Relaxed structures from a DFT study of these cases:
- solid Ta(C5Me5)(C7H7) (C7H7 has SMILES C1=CC=C[CH-]C=C1); molecular crystal, 4 formula units per primitive cell, an ordered model of a disordered crystal
- gaseous Ta(C5Me5)(C7H7) (C7H7 has SMILES C1=CC=C[CH-]C=C1); 4 formula units per primitive cell, an ordered model of a disordered crystal

They can include metastable forms, forms that only their symmetry keeps from distorting, and reference structures, such as a clean host or a free molecule. Many lattices were held, and may come from another functional.

The crystal (TaC17H22, net moment 4 μB), relaxed in rev-vdW-DF2 with the lattice free:
{"group": "Pnma", "cell": {"a": 10.365, "b": 12.047, "c": 11.285}, "sites": [["C", "4c", 0.023, 0.75, 0.9543], ["C", "4c", 0.0734, 0.75, 0.534], ["C", "4c", 0.1295, 0.75, 0.0442], ["C", "8d", 0.0259, 0.6434, 0.5679], ["C", "8d", 0.0804, 0.1172, 0.3565], ["C", "8d", 0.1421, 0.1186, 0.7643], ["C", "8d", 0.1526, 0.5351, 0.0718], ["C", "8d", 0.1662, 0.1908, 0.2965], ["C", "8d", 0.188, 0.6534, 0.0966], ["C", "8d", 0.2181, 0.1904, 0.6814], ["H", "4c", 0.0731, 0.25, 0.0028], ["H", "4c", 0.1483, 0.75, 0.4655], ["H", "8d", 0.027, 0.6766, 0.8963], ["H", "8d", 0.0466, 0.1545, 0.7833], ["H", "8d", 0.069, 0.5727, 0.5217], ["H", "8d", 0.0748, 0.5062, 0.1312], ["H", "8d", 0.1072, 0.0292, 0.3533], ["H", "8d", 0.1185, 0.5247, 0.9802], ["H", "8d", 0.1274, 0.0346, 0.7284], ["H", "8d", 0.1929, 0.1098, 0.8502], ["H", "8d", 0.2349, 0.0212, 0.0851], ["H", "8d", 0.2498, 0.1523, 0.2538], ["Ta", "4c", 0.1495, 0.25, 0.4896]]}

A free molecule (17 C, 22 H and 1 Ta atoms, net moment 1 μB), relaxed in rev-vdW-DF2:
40
pbc="F F F"
H 0.881 -0.359 3.255
H 2.412 -0.354 2.357
H 1.719 -1.891 2.919
H 3.169 -2.213 -0.333
H 2.963 -0.829 -1.43
H 3.331 -0.554 0.285
H -1.825 -2.231 2.596
H -2.689 -0.85 1.885
H -1.374 -0.571 3.044
H 1.282 -1.175 -2.914
H -0.479 -1.325 -3.079
H 0.5 -2.755 -2.684
H -3.162 -1.192 -0.308
H -2.446 -1.333 -1.925
H -2.571 -2.766 -0.882
H 2.059 2.646 1.188
H 0.017 2.639 2.386
H 2.409 2.352 -1.135
H -2.18 2.335 1.556
H 0.802 1.985 -2.835
H -2.877 1.971 -0.677
H -1.55 1.817 -2.632
C 1.468 -0.9 2.498
C 2.761 -1.188 -0.41
C -1.699 -1.205 2.206
C 0.391 -1.671 -2.501
C -2.365 -1.681 -0.885
C 1.154 2.622 0.575
C -0.076 2.617 1.296
C 1.365 2.445 -0.824
C -1.399 2.435 0.797
C 0.397 2.224 -1.848
C -1.819 2.216 -0.548
C -1.02 2.122 -1.726
C 0.713 -1.04 1.21
C 1.294 -1.17 -0.098
C -0.711 -1.178 1.078
C 0.229 -1.387 -1.038
C -1.01 -1.391 -0.311
Ta -0.065 0.782 -0.106

A free molecule (17 C, 22 H and 1 Ta atoms, net moment 1 μB), relaxed in rev-vdW-DF2:
40
pbc="F F F"
H 3.324 -0.506 0.407
H 3.025 -0.774 -1.322
H 3.211 -2.163 -0.228
H 0.645 -2.727 -2.68
H -0.347 -1.314 -3.102
H 1.403 -1.131 -2.872
H 1.637 -1.887 2.968
H 0.763 -0.372 3.284
H 2.326 -0.335 2.444
H -2.351 -1.364 -2.026
H -3.131 -1.229 -0.438
H -2.5 -2.797 -0.986
H -1.478 -0.617 2.989
H -2.745 -0.896 1.778
H -1.895 -2.276 2.506
H 2.113 2.646 1.079
H 0.134 2.64 2.378
H 2.344 2.351 -1.259
H -2.102 2.339 1.661
H 0.654 1.979 -2.875
H -2.912 1.97 -0.533
H -1.685 1.811 -2.552
C 2.79 -1.144 -0.313
C 0.508 -1.646 -2.495
C 1.386 -0.897 2.546
C -2.306 -1.709 -0.983
C -1.764 -1.244 2.132
C 1.178 2.622 0.512
C -0.014 2.618 1.295
C 1.317 2.444 -0.896
C -1.361 2.436 0.863
C 0.299 2.22 -1.869
C -1.849 2.215 -0.459
C -1.11 2.119 -1.674
C 1.313 -1.151 -0.056
C 0.287 -1.376 -1.036
C 0.681 -1.038 1.229
C -0.978 -1.403 -0.357
C -0.734 -1.195 1.043
Ta -0.073 0.782 -0.103
